Relaxed structures: Im-3m Ta(110) on R3m InSe(0001)

11 cells of Ta(110) on 6 of InSe(0001), with [1-1-2] along [1-210]; the film is strained by +3.0% and −3.4% in the plane and +0.7% along its normal. The learned potential PET-MAD placed the film on the substrate, for up to three pairs of terminations. DFT then relaxed up to 6 Å on each side of the interface, with the rest of the substrate held and the rest of the film rigid, and the same atoms of each slab alone.

The interface (In36Se36Ta55), relaxed in r2SCAN+rVV10:
127
Lattice="-8.044 0 0 2.011 -10.4495 0 0 0 48" pbc="T T F"
Se -6.028 -10.444 7.291
Se -2.006 -10.444 7.291
Se -4.017 -6.96 7.291
Se 0.005 -6.96 7.291
Se -6.028 -3.477 7.291
Se -2.006 -3.477 7.291
In -6.028 -8.121 8.565
In -2.006 -8.121 8.565
In -4.017 -4.638 8.565
In 0.005 -4.638 8.565
In -6.028 -1.155 8.565
In -2.006 -1.155 8.565
In -6.033 -8.127 11.36
In -2.011 -8.127 11.36
In -4.022 -4.644 11.36
In 0 -4.644 11.36
In -6.033 -1.161 11.36
In -2.011 -1.161 11.36
Se -4.022 -6.966 12.631
Se 0 -6.966 12.631
Se -6.033 -3.483 12.631
Se -2.011 -3.483 12.631
Se -4.022 0 12.631
Se 0 0 12.631
Se -6.033 -8.127 15.735
Se -2.011 -8.127 15.735
Se -4.022 -4.644 15.735
Se 0 -4.644 15.735
Se -6.033 -1.161 15.735
Se -2.011 -1.161 15.735
In -4.022 -9.288 17.005
In 0 -9.288 17.005
In -6.033 -5.805 17.005
In -2.011 -5.805 17.005
In -4.022 -2.322 17.005
In 0 -2.322 17.005
In -4.022 -9.288 19.793
In 0 -9.288 19.793
In -6.033 -5.805 19.793
In -2.011 -5.805 19.793
In -4.022 -2.322 19.793
In 0 -2.322 19.793
Se -6.033 -8.127 21.063
Se -2.011 -8.127 21.063
Se -4.022 -4.644 21.063
Se 0 -4.644 21.063
Se -6.033 -1.161 21.063
Se -2.011 -1.161 21.063
Se -4.022 -9.288 24.167
Se 0 -9.288 24.167
Se -6.033 -5.805 24.167
Se -2.011 -5.805 24.167
Se -4.022 -2.322 24.167
Se 0 -2.322 24.167
In -4.015 -6.967 25.406
In 0.003 -6.985 25.41
In -6.015 -3.423 25.43
In -1.977 -10.396 25.486
In -8.014 -0.019 25.481
In -2.052 -3.469 25.675
In -5.974 -7.626 27.475
In -5.681 -1.101 27.454
In -1.973 -7.053 27.573
In -7.138 -4.7 27.84
In -2.127 -4.395 28.885
In -5.646 -9.963 29.027
Se -4.648 -2.593 29.597
Se 0.076 -2.53 29.581
Se -2.384 -0.222 29.595
Se -2.986 -8.69 29.662
Se -4.923 -5.93 29.68
Se 0.085 -7.252 29.869
Ta -1.257 -9.158 31.543
Ta -3.769 -4.378 31.505
Ta -0.697 -0.667 31.546
Ta -4.032 -10.153 31.614
Ta -3.894 -7.289 31.616
Ta -6.587 -5.378 31.61
Ta -6.273 -2.556 31.575
Ta -3.429 -1.54 31.59
Ta 1.539 -8.273 31.707
Ta -1.311 -6.247 31.711
Ta -1.092 -3.51 31.655
Ta -0.012 -10.117 33.914
Ta -2.589 -8.224 33.947
Ta -5.208 -6.313 33.93
Ta -5.013 -3.462 33.934
Ta -5.307 -9.182 33.972
Ta 0.125 -7.268 33.954
Ta -2.492 -5.353 33.971
Ta 0.278 -4.426 33.958
Ta -2.249 -2.499 33.988
Ta -7.54 -1.576 33.956
Ta -4.783 -0.626 33.956
Ta -4.074 -10.114 36.276
Ta -1.332 -9.164 36.276
Ta 1.41 -8.214 36.276
Ta -3.891 -7.264 36.276
Ta -1.149 -6.314 36.276
Ta -6.451 -5.364 36.276
Ta -3.708 -4.415 36.276
Ta -0.966 -3.465 36.276
Ta -6.268 -2.515 36.276
Ta -3.526 -1.565 36.276
Ta -0.783 -0.615 36.276
Ta -0.049 -10.109 38.646
Ta -5.351 -9.159 38.646
Ta -2.609 -8.209 38.646
Ta 0.134 -7.259 38.646
Ta -5.168 -6.309 38.646
Ta -2.426 -5.359 38.646
Ta 0.316 -4.409 38.646
Ta -4.985 -3.459 38.646
Ta -2.243 -2.509 38.646
Ta -7.545 -1.56 38.646
Ta -4.803 -0.61 38.646
Ta -4.069 -10.105 40.876
Ta -1.327 -9.155 40.876
Ta 1.415 -8.205 40.876
Ta -3.886 -7.255 40.876
Ta -1.144 -6.305 40.876
Ta -6.446 -5.355 40.876
Ta -3.704 -4.405 40.876
Ta -0.961 -3.455 40.876
Ta -6.263 -2.506 40.876
Ta -3.521 -1.556 40.876
Ta -0.779 -0.606 40.876

The strained slab of Im-3m Ta(110) alone (Ta55), relaxed in r2SCAN+rVV10:
55
Lattice="-8.044 0 0 2.011 -10.4495 0 0 0 22.4" pbc="T T F"
Ta -4.066 -9.976 6.62
Ta -1.324 -9.026 6.62
Ta 1.419 -8.076 6.62
Ta -3.883 -7.126 6.62
Ta -1.141 -6.176 6.62
Ta -6.443 -5.226 6.62
Ta -3.7 -4.276 6.62
Ta -0.958 -3.326 6.62
Ta -6.26 -2.376 6.62
Ta -3.517 -1.426 6.62
Ta -0.775 -0.476 6.62
Ta -0.044 -9.975 8.873
Ta -5.345 -9.025 8.873
Ta -2.603 -8.075 8.873
Ta 0.139 -7.126 8.873
Ta -5.163 -6.176 8.873
Ta -2.42 -5.226 8.873
Ta 0.322 -4.276 8.873
Ta -4.98 -3.326 8.873
Ta -2.237 -2.376 8.873
Ta -7.539 -1.426 8.873
Ta -4.797 -0.476 8.873
Ta -4.065 -9.975 11.198
Ta -1.323 -9.024 11.198
Ta 1.419 -8.075 11.198
Ta -3.882 -7.125 11.198
Ta -1.14 -6.175 11.198
Ta -6.442 -5.225 11.198
Ta -3.7 -4.275 11.198
Ta -0.957 -3.325 11.198
Ta -6.259 -2.375 11.198
Ta -3.517 -1.425 11.198
Ta -0.774 -0.475 11.198
Ta -0.04 -9.969 13.568
Ta -5.342 -9.019 13.568
Ta -2.6 -8.069 13.568
Ta 0.142 -7.119 13.568
Ta -5.159 -6.169 13.568
Ta -2.417 -5.22 13.568
Ta 0.325 -4.269 13.568
Ta -4.976 -3.32 13.568
Ta -2.234 -2.37 13.568
Ta -7.536 -1.42 13.568
Ta -4.794 -0.47 13.568
Ta -4.06 -9.965 15.799
Ta -1.318 -9.015 15.799
Ta 1.424 -8.065 15.799
Ta -3.877 -7.115 15.799
Ta -1.135 -6.165 15.799
Ta -6.437 -5.216 15.799
Ta -3.695 -4.266 15.799
Ta -0.952 -3.316 15.799
Ta -6.254 -2.366 15.799
Ta -3.512 -1.416 15.799
Ta -0.77 -0.466 15.799
